Relaxed structures: amorphous La64Hf16Al12Si8 oxynitride with 11% N

A learned potential made each cell by melting and quenching, and DFT then relaxed it at 0 K.

A cell of the glass, with its volume free (Al5Hf6La26N7O54Si3), relaxed in r2SCAN+rVV10:
101
Lattice="11.5585 0 0 0 11.5585 0 0 0 11.5585" pbc="T T T"
O 0.342 10.271 0.146
O 7.078 2.977 0.172
Si 10.938 5.369 0.433
O 0.952 4.769 0.542
Hf 10.617 8.738 0.514
Si 3.151 1.675 0.595
O 7.065 0.278 0.688
O 1.532 2.033 0.679
O 8.629 7.76 0.724
O 3.572 5.721 0.777
O 6.559 5.783 0.772
O 2.411 8.093 1.034
O 9.648 1.537 1.075
O 3.291 0.19 1.278
O 9.291 10.223 1.479
Al 8.573 0.256 1.645
O 3.958 2.793 1.573
N 10.112 5.381 1.928
La 5.002 7.474 1.912
La 0.26 0.511 2.043
Hf 8.039 5.427 2.079
O 6.894 9.142 2.167
La 6.152 2.014 2.271
N 10.651 8.115 2.549
La 2.433 4.348 2.633
Al 8.647 8.555 2.554
Si 10.764 6.517 3.037
O 7.998 0.829 3.209
N 7.669 3.786 3.225
O 0.793 6.048 3.244
O 7.791 6.923 3.271
La 1.842 8.231 3.279
O 3.775 6.115 3.504
O 0.988 10.366 3.457
O 1.65 1.634 3.577
O 4.173 9.034 3.788
O 5.314 0.705 4.023
O 10.48 0.882 4.201
La 6.535 10.175 4.198
Hf 9.025 2.421 4.27
O 8.774 9.242 4.31
La 3.085 11.446 4.264
O 10.206 6.361 4.587
O 5.084 3.427 4.806
Al 6.729 4.04 4.772
O 2.062 4.04 4.998
La 10.82 10.274 5.177
O 10.492 3.398 5.27
La 4.48 7.055 5.517
O 1.972 7.58 5.587
La 0.681 1.905 5.678
Al 3.593 3.632 5.747
O 6.657 5.515 5.717
La 0.531 5.599 5.686
La 8.322 7.211 5.717
N 7.569 2.638 5.754
O 6.418 8.464 5.838
Hf 5.63 1.38 5.948
O 3.454 1.913 6.041
O 1.59 11.1 6.06
O 7.134 11.509 6.242
O 4.539 11.212 6.537
O 3.755 4.876 7.021
O 10.613 0.229 7.066
O 11.239 8.857 7.39
La 2.071 9.188 7.373
La 8.658 1.156 7.572
O 4.22 8.244 7.565
La 6.946 4.243 7.762
La 6.115 9.925 7.778
O 5.599 2.111 7.892
O 0.963 5.672 7.981
O 8.828 6.156 8.008
O 1.826 3.043 8.17
Al 2.446 4.726 8.223
La 3.252 0.947 8.255
La 10.877 7.126 8.838
O 1.712 10.919 9.15
O 8.024 2.745 9.228
O 7.731 11.251 9.199
La 10.969 10.867 9.343
O 6.066 5.363 9.521
La 4.635 7.29 9.529
O 6.825 8.162 9.457
O 4.75 10.883 9.536
O 2.249 7.968 9.825
O 10.512 1.639 9.928
O 2.915 5.206 9.855
La 6.141 1.184 10.13
O 9.845 8.945 10.148
La 0.806 3.056 10.291
La 8.047 6.417 10.342
N 3.72 1.983 10.591
N 10.029 4.43 10.896
Hf 9.047 2.68 10.998
La 2.878 10.054 11.141
La 4.849 4.23 11.2
Hf 1.968 6.604 11.318
N 11.405 6.893 11.305
La 7.179 9.604 11.349
O 4.932 8.637 11.461

A cell of the glass, with its volume free (Al5Hf7La26N7O56Si3), relaxed in r2SCAN+rVV10:
104
Lattice="11.7215 0 0 0 11.7215 0 0 0 11.7215" pbc="T T T"
O 8.375 6.923 0.116
Hf 3.471 6.091 0.218
O 7.504 4.054 0.279
O 8.765 10.087 0.255
La 6.383 8.688 0.388
O 7.897 0.846 0.556
O 4.068 10.498 0.849
O 0.259 10.305 0.877
O 4.453 1.69 1.067
Hf 2.852 3.051 1.077
Al 11.228 4.064 1.119
O 4.607 4.543 1.056
Hf 0.563 0.642 1.185
La 2.413 9.061 1.229
La 10.506 7.829 1.275
O 0.721 2.808 1.519
O 0.052 5.725 1.524
Hf 7.849 5.57 1.651
La 6.483 2.556 1.842
O 6.363 6.881 2.046
N 9.706 3.692 2.115
O 3.031 6.777 2.076
La 8.844 11.183 2.46
O 10.669 1.101 2.578
O 6.767 9.978 2.609
O 1.79 0.549 2.778
O 2.519 4.163 2.809
O 9.115 6.657 2.761
La 4.683 11.323 2.868
Si 9.576 2.299 3.11
O 0.495 7.909 3.133
O 7.093 4.532 3.173
Hf 1.452 5.99 3.161
O 9.756 9.175 3.235
N 8.068 1.515 3.347
La 4.822 5.314 3.41
O 3.294 9.607 3.454
O 5.152 2.747 3.834
La 0.914 2.554 4.089
La 7.465 8.268 4.059
Al 10.982 8.486 4.299
La 9.673 5.094 4.439
O 0.362 4.873 4.504
O 10.079 2.712 4.665
La 1.6 10.834 4.746
O 2.684 6.384 4.774
O 3.608 0.481 4.863
O 5.794 6.929 4.937
Al 4.141 2.143 5.084
O 10.448 7.139 5.266
La 7.327 2.22 5.548
La 3.929 8.314 5.495
O 11.444 9.627 5.546
O 0.563 0.912 5.588
O 5.545 10.157 5.697
O 2.863 3.181 5.758
O 8.024 4.576 6.191
O 8 8.288 6.437
O 8.265 0.405 6.561
N 5.153 1.806 6.599
La 1.534 5.358 6.648
Hf 4.503 11.443 6.808
La 10.529 0.291 6.925
N 2.751 10.202 7.035
La 6.775 6.614 7.154
La 10.833 8.036 7.363
O 4.686 7.431 7.486
Hf 3.602 2.59 7.732
O 11.12 5.574 7.802
La 7.486 10.232 7.943
La 9.426 4.082 7.965
O 9.912 9.979 8.146
O 1.45 7.275 8.155
N 2.872 0.891 8.398
Si 2.128 11.059 8.392
O 10.576 2.131 8.533
N 2.106 3.966 8.461
O 5.346 10.998 8.537
O 0.526 11.38 8.619
O 8.253 5.906 9.095
La 3.37 8.156 9.198
O 7.769 3.1 9.274
O 4.549 3.095 9.517
La 0.846 2.107 9.707
O 7.427 8.453 9.663
Al 3.259 4.309 9.804
O 2.552 10.325 9.835
O 4.217 5.778 9.942
O 8.641 11.687 9.895
La 6.39 4.581 10.144
La 0.433 5.892 10.08
Al 8.659 7.301 10.124
O 10.402 7.763 10.225
La 10.766 10.408 10.292
La 4.239 0.236 10.689
La 9.2 2.334 10.895
O 10.946 3.996 11.05
O 6.343 10.849 11.097
O 11.059 0.869 11.246
O 1.839 7.29 11.242
Si 7.864 11.285 11.246
N 2.29 4.362 11.335
O 4.382 7.876 11.517
O 2.073 1.298 11.647

A cell of the glass, with its volume free (Al5Hf6La25N6O54Si3), relaxed in r2SCAN+rVV10:
99
Lattice="11.5337 0 0 0 11.5337 0 0 0 11.5337" pbc="T T T"
O 2.454 3.784 0.108
La 3.438 6.945 0.647
O 2.554 10.43 0.643
O 8.886 3.819 0.728
La 7.313 5.851 0.692
La 9.604 10.667 0.707
O 5.084 5.134 0.757
O 11.427 2.505 0.91
La 7.132 2.087 1.21
O 0.058 5.404 1.151
Hf 11.065 7.396 1.158
La 4.765 10.893 1.232
O 4.866 8.576 1.764
O 1.429 7.934 1.86
O 9.3 6.671 2.012
O 7.465 11.411 2.029
La 1.562 4.097 2.345
Al 11.505 1.61 2.422
O 10.573 8.987 2.37
N 1.776 1.309 2.517
O 4.971 1.775 2.542
O 7.215 4.035 2.551
La 1.281 10.22 2.618
O 10.722 0.111 2.691
O 3.07 5.824 2.694
La 9.486 4.508 2.968
O 6.256 6.639 2.98
Si 5.666 8.125 3.101
La 5.113 4.529 3.291
O 6.914 9.111 3.44
O 3.788 10.831 3.459
O 10.95 2.766 3.617
Hf 3.397 1.347 3.664
La 9.108 8.054 4.003
Hf 7.447 11.06 4.056
O 3.243 3.258 4.294
La 1.834 7.11 4.252
O 4.588 8.23 4.372
O 7.823 1.42 4.636
O 0.75 5.103 4.582
O 8.831 5.751 4.939
O 1.998 9.586 5
La 10.1 1.173 5.191
N 9.034 10.391 5.188
O 11.055 7.735 5.336
O 6.276 3.95 5.381
Hf 3.97 10.193 5.448
O 5.946 10.965 5.423
O 3.484 0.732 5.704
Al 7.389 5.222 5.832
O 3.339 6.089 5.835
Al 4.719 7.211 5.859
La 5.811 1.842 6.143
La 1.824 3.851 6.097
O 6.324 6.618 6.15
O 0.929 1.582 6.575
La 0.161 9.647 6.578
N 4.161 8.585 6.918
La 10.445 6.22 7.043
O 9.406 1.163 7.34
O 8.145 4.882 7.404
La 8.1 10.657 7.443
Hf 2.609 0.908 7.718
O 0.916 5.11 7.857
O 0.531 8.002 8.014
O 6.863 1.029 8.069
N 4.243 11.061 8.096
O 4.318 2.172 8.21
La 2.638 6.839 8.239
O 1.443 10.893 8.277
O 9.011 7.558 8.354
Si 4.468 9.422 8.351
O 10.208 10.131 8.427
La 6.694 6.54 8.61
O 6.161 9.146 8.652
La 11.093 0.982 8.913
O 4.482 5.643 8.942
La 8.155 3.089 8.983
O 1.759 2.008 9.224
Hf 5.336 0.788 9.444
Al 9.714 8.735 9.457
O 3.648 8.741 9.585
N 10.378 3.19 9.761
O 7.038 4.917 10.107
O 8.297 9.723 10.078
Si 6.74 9.303 10.224
La 1.28 9.381 10.217
La 0.709 4.586 10.303
O 6.408 2.287 10.436
La 4.596 3.884 10.382
O 1.847 6.757 10.516
O 5.982 10.654 10.701
O 6.588 7.861 10.903
N 10.643 8.375 10.988
O 0.076 11.307 11.023
O 4.199 1.105 11.097
O 9.019 1.235 11.424
La 1.961 1.271 11.496
Al 9.973 2.717 11.469

A cell of the glass, with its volume free (Al4Hf6La25N7O53Si4), relaxed in r2SCAN+rVV10:
99
Lattice="11.5171 0 0 0 11.5171 0 0 0 11.5171" pbc="T T T"
O 1.062 10.336 0.238
O 3.74 2.727 0.304
O 9.25 4.958 0.425
O 6.983 3.114 0.626
O 10.427 8.82 0.722
O 0.737 3.398 0.759
O 3.465 11.392 0.921
O 0.315 6.421 1.043
O 8.003 7.566 1.159
La 7.07 0.836 1.276
La 1.052 1.044 1.284
O 9.656 1.353 1.324
La 7.005 5.477 1.351
La 2.649 4.31 1.723
La 0.878 8.466 2.041
O 6.299 9.964 1.956
La 10.824 4.713 2.248
La 8.809 9.43 2.313
O 5.174 7.645 2.507
O 2.822 1.897 2.772
O 4.793 4.944 2.775
Hf 3.754 0.078 2.868
Si 9.725 1.303 2.972
O 5.665 0.99 3.067
Si 5.881 8.964 3.19
O 11.222 0.815 3.341
O 8.401 5.12 3.333
O 2.531 6.676 3.321
O 8.564 0.267 3.48
Al 4.277 6.482 3.495
N 2.045 10.628 3.534
O 9.533 2.819 3.598
O 10.582 8.925 3.605
N 1.404 4.09 3.73
O 4.745 9.87 4.013
La 4.841 2.997 4.07
O 11.25 6.283 4.218
N 7.2 8.671 4.225
Si 8.49 3.867 4.417
Al 1.407 5.776 4.446
O 7.102 3.018 4.625
La 1.267 2.045 4.896
O 3.941 0.842 4.987
La 9.243 7.017 4.967
La 6.638 11.459 5.129
O 4.73 6.425 5.183
La 11.297 10.416 5.231
Hf 2.961 10.241 5.342
N 8.963 4.51 5.881
O 1.648 8.904 5.913
O 10.885 1.091 6.124
O 1.87 5.822 6.173
O 4.491 3.695 6.311
O 1.852 0.011 6.43
La 6.032 8.087 6.353
O 10.31 8.793 6.747
O 4.647 10.209 6.671
Hf 3.755 5.544 6.819
O 6.35 1.22 6.986
La 6.951 3.597 7.141
O 7.959 10.134 7.066
La 3.754 1.4 7.312
N 8.12 7.399 7.279
O 1.662 2.663 7.418
La 10.737 4.679 7.438
O 3.93 7.592 7.533
Si 8.909 8.87 7.639
O 5.913 5.717 7.872
La 1.169 7.862 7.946
La 0.196 0.932 8.181
Hf 4.067 9.518 8.526
Al 7.536 6.248 8.588
O 3.068 5.271 8.72
O 8.651 4.874 8.759
La 7.244 0.16 8.925
O 11.338 6.314 8.954
O 11.036 3.184 9.129
O 0.491 10.021 9.076
O 5.89 9.444 9.18
N 3.156 11.166 9.207
O 4.055 2.503 9.336
O 9.153 9.044 9.258
O 9.382 0.846 9.438
O 6.991 2.75 9.352
La 1.742 3.6 9.819
La 4.483 6.614 9.82
N 2.834 8.454 9.888
O 7.067 6.812 10.185
Al 1.882 10.009 10.209
O 1.558 1.382 10.502
La 9.103 3.113 10.453
Hf 3.625 0.899 10.734
Hf 5.5 3.138 10.739
La 10.299 10.55 10.692
O 5.698 0.906 10.854
La 10.021 6.887 10.934
O 5.09 5.021 11.315
La 6.614 8.847 11.306
O 8.03 10.594 11.487

A cell of the glass, with its volume free (Al5Hf7La26N7O56Si3), relaxed in r2SCAN+rVV10:
104
Lattice="11.7235 0 0 0 11.7235 0 0 0 11.7235" pbc="T T T"
Hf 0.404 5.417 0.003
O 5.17 0.41 0.318
O 2.202 8.945 0.313
La 9.37 7.486 0.613
Hf 9.883 1.176 0.845
La 1.464 2.127 0.821
O 6.031 3.74 1.034
N 8.603 11.444 0.982
La 0.301 10.197 1.1
O 2.401 11.61 1.063
O 6.667 7.103 1.21
O 4.578 8.786 1.181
La 3.892 5.094 1.366
O 11.41 6.659 1.441
O 1.523 4.525 1.472
Si 3.014 8.511 1.663
O 3.675 2.583 1.754
O 9.216 2.796 1.94
O 8.831 5.323 2.008
O 2.762 6.955 2.016
Al 5.967 8.358 2.239
O 11.315 0.787 2.378
Al 8.267 10.334 2.412
O 8.953 8.693 2.503
O 6.516 10 2.46
La 4.433 11.263 2.52
Si 9.514 4.118 2.871
N 2.792 9.447 3.019
O 5.574 1.592 3.272
Si 4.345 2.625 3.26
La 0.754 6.232 3.361
O 10.998 4.242 3.463
La 6.867 5.668 3.461
O 11.584 9.721 3.472
O 4.752 4.181 3.572
O 5.477 7.579 3.723
La 7.83 1.577 3.891
N 8.824 11.107 3.995
O 8.454 3.91 4.123
Al 1.474 9.739 4.186
Hf 10.773 11.582 4.207
O 3.228 2.102 4.346
La 9.58 8.508 4.891
O 1.657 11.323 4.922
O 1.886 4.961 4.959
O 4.723 11.025 4.982
O 10.409 1.623 5.139
O 8.03 6.638 5.091
La 0.672 2.934 5.204
O 11.015 6.655 5.289
La 4.044 8.52 5.351
O 1.67 8.518 5.486
Hf 3.343 0.568 5.926
O 7.409 1.26 6.016
La 4.048 4.371 5.965
O 10.731 10.635 6.013
La 9.371 4.905 6.208
La 6.808 10.729 6.44
O 6.355 4.577 6.575
O 4.134 6.591 6.642
O 1.668 1.473 6.713
O 8.272 9.005 6.806
La 0.994 6.398 6.883
O 4.361 1.97 7.007
O 11.532 4.215 7.085
La 6.782 6.885 7.274
La 0.913 10.276 7.277
O 3.318 10.728 7.317
La 9.661 0.76 7.355
O 5.431 9.038 7.42
La 6.583 2.519 7.831
O 8.881 3.012 7.825
O 2.629 4.531 7.864
O 8.965 6.286 7.999
N 0.309 8.197 8.289
O 7.492 0.154 8.42
Al 4.147 9.666 8.468
La 2.068 2.485 8.77
O 10.492 10.836 8.847
O 11.537 1.51 8.883
La 9.704 8.585 8.897
O 3.321 8.311 9.248
La 10.501 3.665 9.307
La 3.661 5.951 9.284
O 5.954 6.406 9.502
N 1.538 10.716 9.843
Al 11.671 11.705 9.827
O 4.846 10.44 9.917
Hf 1.178 8.494 10.132
O 6.382 2.387 10.29
O 7.854 9.027 10.549
O 1.627 6.452 10.57
N 3.087 1.583 10.677
La 7.173 11.607 10.679
O 0.667 3.569 10.773
La 5.843 8.224 10.796
O 9.153 2.194 10.971
O 3.949 4.259 10.991
Hf 3.207 11.337 10.953
O 10.151 5.281 11.079
N 11.11 8.715 11.11
O 11.456 0.471 11.498
Hf 4.843 2.403 11.538
La 7.905 4.021 11.643

A cell of the glass, with its volume free (Al5Hf6La25N6O54Si3), relaxed in r2SCAN+rVV10:
99
Lattice="11.4201 0 0 0 11.4201 0 0 0 11.4201" pbc="T T T"
La 3.33 6.839 0.439
O 9.884 4.145 0.645
O 5.797 7.404 0.561
Hf 7.712 3.641 0.743
O 1.653 4.292 0.793
O 1.127 10.541 0.818
La 11.28 6.186 0.861
La 8.233 0.436 1.125
La 1.047 1.393 1.05
O 7.419 5.743 1.12
O 3.603 9.372 1.137
O 8.138 8.31 1.354
N 6.612 2.116 1.467
O 11.065 8.471 1.525
O 3.426 1.705 1.756
Si 6.989 7.213 1.761
O 9.985 1.531 2.101
O 1.941 6.871 2.232
O 4.03 5.04 2.384
La 5.472 9.894 2.384
Hf 2.128 4.374 2.849
La 1.703 9.24 2.778
O 8.211 3.937 2.927
O 0.793 2.716 2.981
Hf 10.197 3.349 2.984
O 11.284 5.123 2.989
O 7.752 10.716 3.099
La 9.617 9.122 3.208
La 5.519 3.326 3.334
N 6.401 7.631 3.283
Si 3.384 1.294 3.352
O 2.152 0.205 3.55
O 4.76 0.481 3.722
O 3.793 9.114 3.874
N 3.219 2.804 4.142
La 4.181 6.803 4.275
O 9.083 7.127 4.336
O 2.197 5.366 4.641
O 0.188 8.603 4.553
O 10.525 11.149 4.766
La 8.336 0.747 4.909
La 0.683 1.391 4.979
N 10.071 2.849 5.009
O 5.531 5.092 5.013
La 0.062 6.375 5.051
La 7.998 4.666 5.198
Hf 7.381 7.951 5.19
O 6.867 2.57 5.327
O 8.32 9.598 5.823
La 4.127 10.462 5.761
O 5.523 8.284 5.938
La 3.395 4.047 6.292
O 6.217 11.122 6.366
O 9.999 5.149 6.47
O 7.658 6.648 6.692
La 10.964 9.74 6.665
O 3.628 1.358 6.829
O 2.058 10.095 7.018
Hf 10.756 3.371 7.118
O 3.369 6.518 7.082
O 1.235 3.814 7.204
O 11.407 7.534 7.319
O 11.349 1.318 7.389
La 5.966 1.839 7.376
Al 7.568 10.363 7.364
O 8.22 0.696 7.472
O 5.44 4.294 7.802
La 5.593 6.823 7.789
La 9.563 6.359 8.43
La 2.008 7.856 8.441
O 8.979 9.734 8.364
La 2.176 0.547 8.483
O 6.374 9.595 8.656
N 10.237 4.053 8.982
La 9.846 0.511 9.149
O 5.257 0.544 9.242
O 0.286 10.398 9.236
Al 4.975 4.301 9.491
O 3.655 3.153 9.581
O 7.39 6.66 9.67
O 3.946 9.675 9.735
Si 5.401 10.419 9.709
La 1.513 4.038 9.792
O 4.681 6.011 9.962
O 1.498 6.173 10.132
O 10.274 7.713 10.399
La 8.015 8.794 10.436
O 0.055 2.109 10.499
Al 10.06 3.198 10.577
O 1.816 8.616 10.735
O 2.788 0.426 10.759
O 8.633 2.189 10.813
N 6.216 4.054 10.802
Al 6.346 5.943 10.935
Hf 11.309 9.371 11.014
O 9.618 10.526 11.128
Al 2.759 10.1 11.188
O 6.175 10.51 11.185
La 4.816 1.817 11.302
